Relaxed surfaces of SiSc3S2 (P-3m1)

Miller indices refer to the conventional cell with roughly a = 3.8 Å, c = 9.2 Å. A slab's termination, or an adsorbate's site, needn't be the most stable one. Unless it was free, the lattice is the bulk crystal's, which may come from another functional.

A (01-12) slab (10 S, 15 Sc and 5 Si atoms), relaxed in r2SCAN:
30
Lattice="3.7423 0 0 0 11.3162 0 0 0 25.5934" pbc="T T F"
Si 0 11.258 7.258
S 0 3.869 7.409
S 0 7.474 7.486
Sc 1.871 1.864 7.555
Sc 1.871 9.416 7.622
Sc 1.871 5.668 7.72
Si 1.871 1.857 10.133
Sc 0 11.307 10.086
Sc 0 3.736 10.151
S 1.871 5.671 10.185
Sc 0 7.52 10.167
S 1.871 9.364 10.185
Sc 1.871 1.821 12.784
Si 0 3.713 12.797
Sc 1.871 5.605 12.809
S 0 7.533 12.806
Sc 1.871 9.371 12.797
S 0 11.209 12.787
S 1.871 1.755 15.409
Sc 0 3.69 15.442
S 1.871 9.378 15.408
Sc 0 11.222 15.426
Si 1.871 5.569 15.461
Sc 0 7.435 15.508
Sc 1.871 1.758 17.874
Sc 1.871 5.561 18.038
Sc 1.871 9.325 17.972
S 0 11.268 18.108
S 0 3.556 18.184
Si 0 7.484 18.335

A (01-13) slab (10 S, 15 Sc and 5 Si atoms), relaxed in r2SCAN with the first 12 atoms held:
30
Lattice="3.7423 0 0 -1.8712 13.4378 0 0 0 25.6626" pbc="T T F"
S 0 12.045 10.84
Sc 1.871 10.236 11.171
S 0 8.428 11.501
Sc 1.871 6.531 11.924
Si 0 4.69 12.289
Sc 1.871 2.849 12.654
S 0 0.952 13.077
Sc 0 12.581 13.408
S 1.871 10.773 13.738
Sc 0 8.876 14.161
Si 1.871 7.035 14.526
Sc 0 5.194 14.891
Sc 1.871 1.398 7.562
Si 1.871 13.106 7.551
Sc 0 11.423 8.376
S 1.871 9.599 8.537
Sc 0 7.924 9.109
S 1.871 6.101 9.183
Sc 0 4.268 9.752
Si 1.871 2.365 9.955
Sc 0 0.477 10.355
S 1.871 3.275 15.243
Sc 0 1.437 15.713
S 0 13.076 15.989
Sc 1.871 11.194 16.267
Si 0 9.46 16.958
Sc 1.871 7.535 17.059
S 0 5.65 17.583
Sc 1.871 3.783 17.677
S 0 2.183 18.135

A (01-14) slab (12 S, 18 Sc and 6 Si atoms), relaxed in r2SCAN:
36
Lattice="3.7423 0 0 0 15.9406 0 0 0 25.5689" pbc="T T F"
Sc 1.871 1.29 7.538
S 1.871 9.647 7.665
Si 0 15.528 7.807
Sc 0 8.138 8.33
S 1.871 6.281 8.607
Sc 1.871 14.001 8.891
Sc 0 4.526 9.364
S 0 12.303 9.465
Si 1.871 2.637 9.741
Sc 1.871 10.63 10.023
Sc 0 0.825 10.443
S 0 8.887 10.701
Sc 1.871 7.051 11.245
S 1.871 14.972 11.237
Si 0 5.272 11.824
Sc 0 13.242 11.922
Sc 1.871 3.469 12.336
S 1.871 11.51 12.553
S 0 1.669 13.015
Sc 0 9.71 13.233
Sc 1.871 15.877 13.647
Si 1.871 7.907 13.745
Sc 0 6.128 14.324
S 0 14.147 14.332
S 1.871 4.291 14.868
Sc 1.871 12.354 15.126
Sc 0 2.549 15.546
Si 0 10.542 15.828
S 1.871 0.876 16.104
Sc 1.871 8.652 16.205
Sc 0 15.118 16.678
S 0 6.897 16.962
Sc 1.871 5.041 17.239
Si 1.871 13.592 17.762
S 0 3.532 17.904
Sc 0 11.889 18.03

A (01-13) slab (20 S, 30 Sc and 10 Si atoms), relaxed in r2SCAN with the first 22 atoms held:
60
Lattice="7.4847 0 0 -1.8712 13.4378 0 0 0 26.0858" pbc="T T F"
Si 0 0 11.136
Si 3.742 0 11.136
Sc 0 11.597 11.501
Sc 3.742 11.597 11.501
S 1.871 9.7 11.924
S 5.613 9.7 11.924
Sc 0 7.891 12.255
Sc 3.742 7.891 12.255
S 1.871 6.083 12.585
S 5.613 6.083 12.585
Sc 0 4.186 13.009
Sc 3.742 4.186 13.009
Si 1.871 2.345 13.373
Si 5.613 2.345 13.373
Sc 0 0.504 13.738
Sc 3.742 0.504 13.738
S 0 12.045 14.161
S 3.742 12.045 14.161
Sc 1.871 10.236 14.492
Sc 5.613 10.236 14.492
S 0 8.428 14.823
S 3.742 8.428 14.823
S 1.871 4.808 7.478
S 5.614 1.423 8.019
Sc 0.061 3.165 8.037
Sc 3.681 3.164 8.037
S 1.871 1.353 8.132
Sc 1.884 12.916 8.606
Sc 5.602 12.912 8.607
Si 0.003 11 8.698
Si 3.74 10.996 8.709
Sc 1.868 9.263 9.404
Sc 5.617 9.272 9.398
S -0.012 7.363 9.648
S 3.754 7.365 9.648
Sc 1.873 5.594 9.94
Sc 5.612 5.578 10.072
S 0.014 3.754 10.428
S 3.729 3.753 10.428
Sc 1.871 1.835 10.791
Sc 5.614 1.843 10.777
Sc 1.871 6.532 15.314
Sc 5.613 6.549 15.285
Si 0.021 4.671 15.638
Si 3.72 4.672 15.638
Sc 1.873 2.752 15.892
Sc 5.612 2.858 16.17
S 0.015 0.903 16.458
S 3.727 0.897 16.459
Sc -0.009 12.543 16.556
Sc 3.751 12.553 16.564
S 1.873 10.838 17.122
S 5.611 10.83 17.116
Sc 0.037 8.96 17.319
Sc 3.706 8.958 17.321
Si 5.614 7.335 18.041
Sc -0.176 5.382 18.137
Sc 3.918 5.383 18.137
Si 1.87 7.161 18.081
S 5.613 3.612 18.669
